Relaxed surfaces of NdCo2P2 (I4/mmm)

Miller indices refer to the conventional cell with roughly a = 3.9 Å, c = 9.8 Å. A slab's termination, or an adsorbate's site, needn't be the most stable one. Unless it was free, the lattice is the bulk crystal's, which may come from another functional.

A (103) slab (6 Co, 3 Nd and 6 P atoms, net moment 1.2 μB), relaxed in RPBE:
15
Lattice="3.8861 0 0 -1.943 7.7673 0 0 0 21.9408" pbc="T T F"
Co 1.943 1.547 8.095
P 0 7.085 8.174
P 0 2.432 8.273
Nd 1.943 4.818 8.472
Co 0 0.145 8.989
Co 0 6.535 10.344
P 0 4.334 10.799
Nd 1.943 1.934 10.97
P 1.943 7.302 11.142
Co 1.943 5.101 11.596
Co 0 3.724 12.952
Nd 0 6.819 13.469
P 0 1.437 13.668
Co 1.943 2.322 13.846
P 1.943 4.551 13.767

A (103) slab with N added as an adsorbate (12 Co, 1 N, 6 Nd and 12 P atoms, net moment 2.6 μB), relaxed in RPBE with the first 16 atoms held:
31
Lattice="7.7722 0 0 -1.943 7.7673 0 0 0 21.9408" pbc="T T F"
Co 1.943 1.547 6.846
Co 5.829 1.547 6.846
P 0 7.085 6.924
P 3.886 7.085 6.924
P 0 2.433 7.023
P 3.886 2.433 7.023
Nd 1.943 4.818 7.222
Nd 5.829 4.818 7.222
Co 0 0.145 7.739
Co 3.886 0.145 7.739
Co 0 6.535 9.094
Co 3.886 6.535 9.094
P 0 4.334 9.549
P 3.886 4.334 9.549
Nd 1.943 1.934 9.72
Nd 5.829 1.934 9.72
P 1.942 7.31 9.894
P 5.829 7.295 9.901
Co 5.83 5.087 10.321
Co 1.943 5.119 10.355
Co 3.881 3.739 11.683
Co 0.006 3.751 11.687
Nd 3.951 6.845 12.348
P 3.877 1.469 12.427
P 0.01 1.553 12.356
Nd -0.068 6.842 12.352
P 5.825 4.514 12.493
P 1.946 4.592 12.526
Co 5.819 2.338 12.587
Co 1.954 2.376 12.598
N 5.822 5.837 13.461

A (103) slab with O added as an adsorbate (12 Co, 6 Nd, 1 O and 12 P atoms, net moment 2.8 μB), relaxed in RPBE with the first 16 atoms held:
31
Lattice="7.7722 0 0 -1.943 7.7673 0 0 0 21.9408" pbc="T T F"
Co 1.943 1.547 6.846
Co 5.829 1.547 6.846
P 0 7.085 6.924
P 3.886 7.085 6.924
P 0 2.433 7.023
P 3.886 2.433 7.023
Nd 1.943 4.818 7.222
Nd 5.829 4.818 7.222
Co 0 0.145 7.739
Co 3.886 0.145 7.739
Co 0 6.535 9.094
Co 3.886 6.535 9.094
P 0 4.334 9.549
P 3.886 4.334 9.549
Nd 1.943 1.934 9.72
Nd 5.829 1.934 9.72
P 1.943 7.296 9.908
P 5.828 7.301 9.892
Co 1.944 5.089 10.347
Co 5.829 5.107 10.361
Co -0.001 3.711 11.697
Co 3.887 3.716 11.704
Nd 0.049 6.816 12.286
Nd 3.835 6.81 12.288
P -0.009 1.394 12.41
P 3.898 1.485 12.361
P 1.939 4.436 12.462
P 5.833 4.561 12.532
Co 1.932 2.279 12.599
Co 5.844 2.327 12.584
O 1.935 5.71 13.492
